Relaxed point defects in Ga2MoO6 (P42/mnm)

Each is one defect in a periodic cell, named by the atoms that it adds and removes. Nearby atoms may have rearranged, and its site needn't be the most stable one. Unless it was free, the lattice is the bulk crystal's, which may come from another functional.

One interstitial He atom (Ga16HeMo8O48), relaxed in r2SCAN with the lattice free:
73
Lattice="9.1931 0 0 -4.5966 -4.5966 8.8796 0 -18.3862 17.7592" pbc="T T T"
Mo 0.047 -0.025 0.044
O 0.839 -1.073 1.296
O 5.485 -0.887 1.44
O 8.291 -3.691 4.431
O 3.652 -3.704 4.463
Mo 6.901 -2.388 4.492
O 3.166 -6.053 5.884
O 7.78 -5.968 5.859
Ga 4.506 -4.657 5.909
Ga 0.091 -4.536 5.909
O 6.009 -3.226 5.859
O 1.431 -3.14 5.884
Ga 6.867 -6.9 7.44
Ga 2.238 -6.804 7.411
O 0.841 -5.464 7.435
O 5.506 -5.496 7.427
O 5.96 -7.885 8.821
O 1.392 -7.797 8.888
O -1.403 -5.953 8.944
O 3.191 -5.95 8.856
O 0.879 -10.054 10.303
O 5.479 -10.087 10.334
O -0.883 -8.299 10.334
O 3.717 -8.332 10.303
Ga -2.321 -7.079 10.277
Ga 2.343 -6.853 10.335
O -1.412 -10.603 11.879
O 3.159 -10.612 11.896
Ga 4.638 -9.238 11.864
Ga -0.041 -9.148 11.864
O -3.185 -7.784 11.879
O 1.438 -7.774 11.896
O 5.822 -12.331 12.023
O 8.251 -12.894 13.255
Mo 6.87 -11.539 13.275
O -3.652 -10.086 13.343
O 0.902 -10.099 13.311
O 3.606 -12.855 13.378
Mo 2.292 -11.402 13.372
O 3.259 -15.205 14.729
O 1.338 -12.374 14.729
O 7.794 -15.178 14.772
Ga 0.006 -13.818 14.759
Ga 4.591 -13.761 14.759
O 5.995 -12.401 14.772
Ga 6.956 -16.179 16.29
Ga 2.326 -16.082 16.319
O 0.883 -14.75 16.35
O 5.524 -14.675 16.34
O -0.927 -12.904 16.34
O 3.714 -12.829 16.35
O 6.002 -17.033 17.736
O 3.233 -15.098 17.701
Mo -4.507 -13.783 17.707
Mo -0.09 -13.796 17.707
Mo 4.549 -18.361 17.803
O 1.403 -17.03 17.824
O -1.392 -15.186 17.768
O 3.757 -17.313 19.055
O -0.889 -17.5 19.199
Ga -2.343 -16.129 19.215
Ga 2.321 -15.903 19.157
He 2.298 -18.386 19.979
O -1.404 -19.802 20.744
O -3.192 -16.971 20.744
Ga -0.185 -18.363 20.801
Ga 4.781 -18.409 20.801
O 3.371 -19.845 20.903
O 0.942 -19.282 22.134
Mo 2.323 -20.637 22.155
O -3.606 -19.321 22.257
O -0.91 -22.083 25.186
O 3.755 -22.115 25.194

One interstitial H atom (Ga16HMo8O48, net moment 0.9 μB), relaxed in r2SCAN with the lattice free:
73
Lattice="9.1401 0.0773 0 -4.5312 4.5807 8.8771 -18.2801 -0.1546 17.7543" pbc="T T T"
Ga 0.046 0.038 2.992
O 1.388 1.406 3.024
O 5.992 1.479 2.989
O 3.7 0.957 4.416
Mo -2.338 2.204 4.431
O -0.93 0.875 4.451
Ga 0.114 0.097 5.899
O -3.169 1.406 5.872
O 1.443 1.465 5.854
O -0.893 0.817 7.428
O -5.461 0.856 7.45
Ga -2.133 2.339 7.416
Ga 2.313 2.33 7.368
O -3.611 3.674 7.45
O 0.993 3.785 7.433
Mo -4.482 0.037 8.866
O -3.158 1.369 8.866
O 1.242 1.525 8.866
H 0.464 2.127 8.866
O -5.895 3.137 8.866
O -1.19 3.168 8.866
Mo -4.564 4.484 8.866
O -0.893 0.817 10.304
O -5.461 0.856 10.282
Ga -2.133 2.339 10.315
O -3.611 3.674 10.282
O 0.993 3.785 10.299
Ga -6.828 2.253 10.364
Ga -9.026 0.02 11.833
O -7.697 1.388 11.877
O -3.169 1.406 11.86
O -5.873 3.149 11.872
O -1.335 3.173 11.878
Ga 0.02 4.529 11.852
O -10.07 0.797 13.281
O -5.44 0.88 13.316
Mo -2.338 2.204 13.301
Mo -6.717 2.328 13.323
O -8.121 3.656 13.31
O -3.615 3.655 13.324
Ga -9.094 -0.04 14.74
O -12.288 1.325 14.743
O -7.752 1.328 14.708
O -10.464 3.104 14.715
O -5.928 3.097 14.769
Ga -9.136 4.488 14.753
O -14.604 0.762 16.316
O -10.038 0.776 16.313
Ga -6.989 2.117 16.258
Ga -11.267 2.307 16.278
O -12.749 3.611 16.309
O -8.18 3.669 16.304
Mo -13.618 0.041 17.743
O -12.312 1.346 17.743
O -7.815 1.281 17.743
O -15.108 2.976 17.743
O -10.399 3.164 17.743
Mo -13.838 4.238 17.743
O -14.604 0.762 19.17
O -10.038 0.776 19.173
Ga -16.129 2.04 19.227
Ga -11.267 2.307 19.208
O -12.749 3.611 19.176
O -8.18 3.669 19.182
O -15.068 3.02 20.717
Ga -9.136 4.488 20.733
O -10.464 3.104 20.771
Mo -15.857 2.251 22.163
O -17.261 3.579 22.175
O -12.755 3.577 22.162
O -19.615 3.018 23.608
O -15.013 3.072 23.614
Ga -18.26 4.375 23.634

One interstitial B atom (BGa16Mo8O48, net moment 2.9 μB), relaxed in r2SCAN with the lattice free:
73
Lattice="9.1269 0.0242 -0.0059 -4.5569 4.5451 8.9923 -18.265 -0.0676 18.0003" pbc="T T T"
Ga -0.026 0.032 3.039
O 1.375 1.391 2.986
O 5.923 1.417 3.093
Mo 2.326 2.196 4.405
O -0.999 0.924 4.541
O 3.626 0.87 4.468
Ga -0.008 0.067 5.985
O 1.401 1.399 5.972
O -3.482 1.54 6.01
O 3.497 3.035 6
B 4.564 2.301 6.714
O -5.298 1.197 7.437
O -3.828 3.353 7.442
O -0.908 0.858 7.538
Ga 2.099 2.222 7.542
Ga -2.131 2.303 7.549
O 0.895 3.676 7.526
O -7.758 1.259 9.011
O -3.163 1.349 9.017
O 3.149 3.217 9.005
O -1.379 3.253 8.999
Mo -4.479 0.027 9.069
Mo 4.444 4.548 9.054
O -0.917 0.885 10.393
O 0.923 3.655 10.418
O -5.43 0.879 10.541
Ga -6.9 2.156 10.482
Ga -2.266 2.383 10.48
O -3.723 3.666 10.525
Ga -9.206 -0.001 12.005
Ga -4.481 0.003 12.042
O -3.158 1.424 12.036
O -1.383 3.179 12.043
Ga 0.058 4.463 12.001
O -7.759 1.327 12.066
O -5.951 3.116 12.065
O -5.452 0.838 13.515
O -10.107 0.871 13.47
Mo -6.747 2.244 13.479
Mo -2.366 2.284 13.495
O -8.156 3.606 13.476
O -3.673 3.667 13.504
Ga -9.181 0.144 14.943
O -7.722 1.337 14.943
O -12.32 1.379 14.923
O -5.944 3.11 14.919
O -10.527 3.157 14.927
Ga -9.063 4.368 14.94
O -14.567 0.832 16.535
O -10.045 0.855 16.487
Ga -6.945 2.21 16.499
Ga -11.353 2.278 16.49
O -12.83 3.611 16.54
O -8.229 3.653 16.493
O -10.483 3.257 17.928
Mo -13.703 0.044 18.009
O -16.924 1.213 17.952
O -12.31 1.341 17.967
O -5.963 3.126 17.963
Mo -13.727 4.422 18.008
O -14.562 0.837 19.444
Ga -16.027 2.193 19.441
Ga -11.372 2.289 19.382
O -12.808 3.584 19.431
O -10.081 0.88 19.52
O -8.23 3.63 19.502
O -15.069 3.086 20.962
O -10.49 3.141 21.005
Mo -11.41 2.348 22.36
O -17.248 3.584 22.537
O -12.739 3.648 22.459
O -19.694 3.053 23.946
Ga -18.224 4.421 23.98

One interstitial Zn atom (Ga16Mo8O48Zn, net moment 2 μB), relaxed in r2SCAN with the lattice free:
73
Lattice="-0.0924 -9.162 0.0164 4.5934 -4.5502 8.9145 -0.2287 -18.3556 17.8683" pbc="T T T"
O 0.76 -0.932 1.528
O 1.406 -7.882 3.031
O 1.442 -3.194 3.022
O 0.784 -10.116 4.443
O 0.812 -5.547 4.416
Mo 2.086 -11.504 4.507
O 1.336 -12.355 5.873
Ga -0.026 -9.068 5.877
O 1.361 -7.787 5.895
O 0.733 -14.685 7.442
O 3.604 -12.744 7.404
Ga 2.38 -11.276 7.447
O 0.84 -10.071 7.426
Ga 2.171 -6.939 7.407
O 3.685 -8.191 7.483
Mo -0.074 -9.206 8.814
O 3.015 -15.091 8.916
Mo 4.256 -13.779 8.884
Mo 0.1 -13.624 8.899
O 1.337 -12.317 8.891
O 3.176 -10.432 8.935
O 1.314 -7.848 8.906
O 0.76 -10.084 10.347
Ga 2.073 -16.131 10.448
O 0.779 -14.667 10.394
O 3.53 -12.782 10.409
Ga 2.309 -11.286 10.425
O 3.668 -8.184 10.357
Ga -0.096 -18.245 11.936
Ga -0.097 -13.862 11.942
Ga 4.316 -13.702 11.934
Ga 4.396 -9.149 11.917
O 1.276 -16.938 11.994
O 2.971 -15.123 11.984
O 1.319 -12.361 11.992
O 3.039 -10.492 11.988
Mo 1.954 -20.674 13.448
O 0.671 -19.251 13.419
O 3.56 -17.356 13.431
O 0.725 -14.696 13.445
O 3.566 -12.76 13.409
Mo 2.209 -15.968 13.496
O 3.109 -15.017 14.729
O 1.145 -21.549 14.832
Ga 4.338 -18.449 14.841
O 2.931 -19.73 14.876
O 1.268 -16.925 14.876
O 3.596 -17.449 16.347
O 0.574 -19.218 16.354
O 0.636 -23.888 16.501
O 3.517 -21.871 16.511
Ga 2.096 -20.383 16.487
Ga 2.075 -16.295 16.525
O 3.149 -15.085 17.621
Mo -0.181 -22.896 17.834
O 1.175 -21.533 17.829
O 2.897 -19.522 18.021
O 1.227 -17.118 18.007
Zn 2.25 -24.716 19.313
O 0.585 -23.707 19.326
O 3.524 -22.099 19.302
Ga 2.161 -20.831 19.333
Ga 2.054 -18.202 19.412
O 3.68 -17.311 19.381
O 2.878 -19.574 20.721
O 2.986 -24.177 21.034
O 3.438 -26.527 22.289
Mo 2.064 -25.166 22.265
O 3.489 -21.875 22.291
O 2.868 -28.811 23.737
O 2.858 -24.311 23.739
Ga 4.244 -27.473 23.759
Ga 4.367 -22.846 23.758

One interstitial C atom (CGa16Mo8O48, net moment 2 μB), relaxed in r2SCAN with the lattice free:
73
Lattice="-0.1069 -9.2036 -0.0058 -4.5409 4.5537 8.9538 -18.4088 -0.2032 17.886" pbc="T T T"
O -0.994 -8.419 1.381
O -0.893 -3.745 1.487
O -3.164 -3.212 3.064
O -3.804 -5.64 4.368
O -3.683 -0.965 4.48
Mo -2.357 2.131 4.483
Ga -4.687 -4.807 5.824
O -6.099 -6.085 5.905
O -3.287 -3.319 5.874
O -6.054 -1.456 5.893
Ga -4.684 -0.125 5.882
O -3.204 1.384 5.882
Ga -6.952 -6.953 7.362
O -5.622 -3.738 7.431
O -5.459 0.852 7.396
Ga -6.903 -2.153 7.46
Mo -4.897 -4.636 8.785
Mo -9.047 -4.61 8.914
O -7.796 -3.255 8.945
O -7.715 1.337 8.916
O -5.915 3.114 8.939
Mo -9.141 -9.079 8.957
O -5.898 -1.405 8.953
O -10.125 -8.317 10.449
O -8.262 -5.63 10.397
Ga -6.844 -2.199 10.429
O -8.288 -0.932 10.419
O -10.011 -3.863 10.488
Ga -6.772 2.223 10.519
O -10.817 -1.42 11.557
Ga -9.204 -4.857 11.929
O -7.722 -3.293 11.938
Ga -9.084 0.006 11.925
O -10.708 -6.102 12.009
O -10.157 -3.716 13.301
Mo -11.695 -7.141 13.404
Mo -11.616 -2.501 13.395
O -12.882 -1.08 13.362
O -10.13 0.755 13.379
O -13.008 -5.746 13.474
O -15.267 -1.562 14.822
O -15.333 -6.201 14.878
Ga -13.879 -4.754 14.929
O -12.431 -3.358 14.871
Ga -13.881 -0.215 14.902
O -12.33 1.26 14.871
O -14.767 -3.838 16.435
Ga -15.997 -2.324 16.449
O -12.904 -1.044 16.369
O -14.669 0.821 16.436
Ga -16.253 -7.136 16.487
O -12.952 3.546 16.454
O -17.206 -8.104 17.823
O -17.04 -3.419 17.901
O -15.184 -1.43 17.929
O -15.35 3.192 18.256
O -17.343 -5.671 19.389
Ga -16.039 -2.448 19.362
O -17.437 -1.06 19.369
Ga -16.319 0.465 19.372
C -15.96 3.292 19.391
O -19.832 -6.262 20.902
Ga -18.574 -4.842 20.916
O -17.034 -3.385 20.913
O -17.106 1.066 20.922
O -19.823 -1.659 20.963
Ga -18.502 -0.32 20.966
O -19.345 -3.888 22.403
O -19.348 0.655 22.414
Mo -20.745 -2.575 22.478
O -22.095 -1.166 25.29
O -22.12 3.416 25.388
Mo -22.933 -0.135 26.721

One interstitial F atom (FGa16Mo8O48, net moment 0.9 μB), relaxed in r2SCAN with the lattice free:
73
Lattice="-0.0421 -9.1684 0.0232 -4.6019 -4.5829 -8.9091 18.3701 0.0397 17.8171" pbc="T T T"
O -3.758 -5.513 -7.474
O -3.835 -10.094 -7.37
O -1.519 -10.59 -5.866
O -1.008 -8.297 -4.459
Mo -2.331 -11.403 -4.422
O -0.948 -3.639 -4.445
O -1.395 -6.018 -3.087
O 1.36 -12.344 -2.965
O -1.479 -10.569 -2.981
Ga -0.055 -9.149 -2.982
O 1.342 -7.79 -3.039
Ga -0.071 -4.61 -2.974
Ga 2.111 -6.972 -1.459
O 0.846 -5.505 -1.452
Ga 2.286 -11.37 -1.438
O 0.798 -10.085 -1.392
O 3.184 -10.545 0.026
O 1.269 -7.836 0.032
Mo 0.027 -4.522 0.036
O 1.374 -3.222 0.017
Mo 4.566 -13.576 0.097
F 2.882 -5.885 0.183
O 3.621 -8.228 1.414
O 5.417 -10.058 1.469
O 5.403 -5.468 1.52
O 3.656 -3.7 1.461
Ga 2.337 -2.2 1.471
Ga 2.046 -6.988 1.558
Ga 4.435 -9.222 3.029
O 5.899 -7.786 3.036
Ga 4.601 -4.567 3.047
O 5.972 -3.163 3.05
O 3.149 -1.403 3.013
O 7.68 -5.971 3.066
O 8.164 -8.246 4.445
Mo 6.723 -6.948 4.449
Mo 6.838 -11.394 4.511
O 5.468 -10.061 4.479
O 5.418 -5.54 4.498
O 8.253 -3.62 4.481
Ga 9.125 -9.053 5.849
O 10.537 -12.329 5.942
O 7.707 -10.541 5.922
O 10.519 -7.71 5.893
O 7.716 -5.989 5.915
Ga 9.058 -4.627 5.939
O 10.268 -9.95 7.215
Ga 11.677 -11.419 7.429
Ga 11.453 -6.87 7.425
O 8.266 -8.305 7.523
O 10.02 -5.465 7.492
O 8.206 -3.668 7.525
O 9.355 -1.426 8
O 12.317 -10.473 8.927
O 12.33 -5.943 8.924
Mo 13.711 -4.63 8.945
Mo 9.22 -4.514 8.946
O 10.599 -3.255 8.921
O 10.534 -7.782 8.959
O 12.824 -3.662 10.331
O 12.827 -8.225 10.411
Ga 11.484 -2.183 10.358
Ga 11.461 -6.851 10.455
Ga 13.625 -9.19 11.943
O 15.159 -7.72 11.911
Ga 13.719 -4.55 11.918
O 12.33 -5.949 11.955
O 15.101 -3.209 11.978
Mo 15.914 -6.94 13.389
O 14.622 -5.515 13.361
O 14.671 -0.875 13.38
O 17.445 -8.288 16.369
O 17.439 -3.652 16.359
